Relaxed surfaces of NdS2 (P21/c)

Miller indices refer to the conventional cell with roughly a = 8.1 Å, b = 4.1 Å, c = 8.1 Å, beta = 90.0°. A slab's termination, or an adsorbate's site, needn't be the most stable one. Unless it was free, the lattice is the bulk crystal's, which may come from another functional.

A (100) slab (8 Nd and 16 S atoms), relaxed in r2SCAN+rVV10:
24
Lattice="4.0325 0 0 0 8.0314 0 0 0 29.5752" pbc="T T F"
S 2.92 1.035 7.68
S 3.128 5.051 7.68
Nd 0.792 2.942 8.53
Nd 1.224 6.958 8.53
S 2.631 3.152 10.709
S 3.417 7.167 10.709
S 0.64 0.872 10.756
S 1.377 4.888 10.756
Nd 2.875 1.045 12.968
Nd 3.174 5.061 12.968
S 0.966 3.017 13.71
S 1.05 7.033 13.71
S 2.982 1.014 15.865
S 3.066 5.03 15.865
Nd 0.859 2.986 16.608
Nd 1.158 7.002 16.608
S 2.656 3.159 18.819
S 3.393 7.175 18.819
S 0.615 0.879 18.866
S 1.401 4.895 18.866
Nd 2.809 1.089 21.046
Nd 3.24 5.105 21.046
S 0.904 2.996 21.895
S 1.112 7.012 21.895

A (111) slab (16 Nd and 32 S atoms), relaxed in r2SCAN+rVV10:
48
Lattice="8.987 0 0 1.8163 8.868 0 0 0 28.6769" pbc="T T F"
S 5.659 4.881 7.839
S 5.136 1.108 8.298
Nd 3.233 3.72 8.601
S 1.908 0.965 8.938
Nd 5.572 7.42 9.153
S 8.83 0.736 9.37
S 9.515 4.138 9.35
Nd 6.915 3.133 9.7
S 3.129 6.323 9.661
S 5.902 0.346 10.117
Nd 9.541 6.759 10.482
S 4.065 3.232 11.095
S 6.764 5.701 11.054
Nd 1.264 2.142 11.539
S 4.876 8.543 11.842
Nd 3.944 5.871 12.37
S 7.633 2.587 12.59
S 1.919 8.275 12.553
S 1.308 4.878 12.732
S 8.795 8.1 12.856
Nd 5.045 1.582 13.104
S 5.873 7.816 13.585
Nd 7.651 5.243 13.707
S 2.169 1.857 14.295
S 4.962 4.174 14.382
Nd 8.467 0.788 14.97
S 3.074 7.083 15.092
Nd 2.086 4.448 15.573
S 9.139 6.799 15.821
S 5.823 1.153 15.944
S 8.485 3.444 16.087
S 7.028 6.624 16.124
Nd 3.187 0.16 16.307
S 4.071 6.356 16.835
Nd 5.867 3.889 17.138
S 0.367 0.33 17.623
S 3.066 2.799 17.581
Nd 8.393 8.14 18.195
S 1.229 5.685 18.559
Nd 9.203 2.898 18.977
S 5.818 8.576 19.016
S 6.603 1.893 19.327
S 7.288 5.295 19.306
Nd 3.375 7.479 19.524
S 5.223 5.065 19.738
Nd 3.898 2.311 20.076
S 1.995 4.923 20.379
S 1.472 1.149 20.838

A (10-2) slab (12 Nd and 24 S atoms), relaxed in r2SCAN+rVV10:
36
Lattice="4.0325 0 0 0 18.0959 0 0 0 25.4663" pbc="T T F"
S 3.09 7.752 7.847
S 2.958 16.8 7.847
S 3.71 3.833 8.081
S 2.339 12.881 8.081
Nd 1.096 6.261 9.06
Nd 0.92 15.309 9.06
Nd 2.901 1.12 9.248
Nd 3.148 10.168 9.248
S 0.76 3.172 9.763
S 1.256 12.22 9.763
S 1.068 8.693 10.616
S 0.949 17.741 10.616
S 2.975 5.852 11.283
S 3.074 14.9 11.283
S 2.649 2.247 11.975
S 3.4 11.295 11.975
Nd 0.867 4.358 12.685
Nd 1.15 13.406 12.685
Nd 2.883 8.381 12.782
Nd 3.166 17.429 12.782
S 1.384 1.444 13.491
S 0.633 10.492 13.491
S 0.958 6.887 14.183
S 1.058 15.935 14.183
S 3.084 4.046 14.851
S 2.965 13.094 14.851
S 3.272 0.519 15.704
S 2.777 9.567 15.704
Nd 1.131 2.571 16.218
Nd 0.885 11.619 16.218
Nd 3.112 6.478 16.407
Nd 2.937 15.526 16.407
S 1.693 8.906 17.385
S 0.323 17.954 17.385
S 1.074 4.987 17.619
S 0.942 14.035 17.619

A (11-2) slab (16 Nd and 32 S atoms), relaxed in r2SCAN+rVV10:
48
Lattice="9.0521 0 0 3.5861 10.8023 0 0 0 28.2409" pbc="T T F"
S 8.128 5.716 9.304
S 6.049 5.377 9.472
S 8.38 2.667 9.648
S 4.129 0.164 9.734
Nd 5.609 2.489 9.762
Nd 7.302 8.267 9.885
S 7.846 0.65 10.022
S 3.127 3.581 10.405
S 10.377 8.372 10.473
S 4.767 8.914 10.51
Nd 1.565 1.1 10.841
Nd 3.405 6.352 10.824
Nd 7.441 5.016 12.066
Nd 9.328 10.495 12.257
S 5.992 2.569 12.468
S 7.656 7.952 12.513
S 11.008 8.077 12.481
S 10.207 5.284 12.592
S 9.648 3.216 12.83
S 8.711 0.279 13.101
S 3.097 0.548 13.145
S 4.881 5.916 13.122
Nd 5.046 8.776 13.337
Nd 3.396 3.491 13.418
Nd 9.185 7.436 14.823
Nd 7.536 2.151 14.904
S 7.701 5.011 15.119
S 9.485 10.379 15.096
S 3.87 10.648 15.14
S 2.934 7.711 15.411
S 2.375 5.643 15.649
S 4.926 2.975 15.728
S 1.574 2.85 15.76
S 6.59 8.358 15.773
Nd 3.253 0.432 15.984
Nd 5.141 5.911 16.175
Nd 9.177 4.575 17.417
Nd 11.017 9.827 17.4
S 7.814 2.013 17.73
S 2.205 2.555 17.767
S 9.455 7.346 17.836
S 4.736 10.277 18.218
Nd 5.28 2.66 18.356
Nd 6.973 8.438 18.478
S 8.453 10.763 18.507
S 4.202 8.26 18.593
S 6.533 5.55 18.769
S 4.454 5.211 18.937
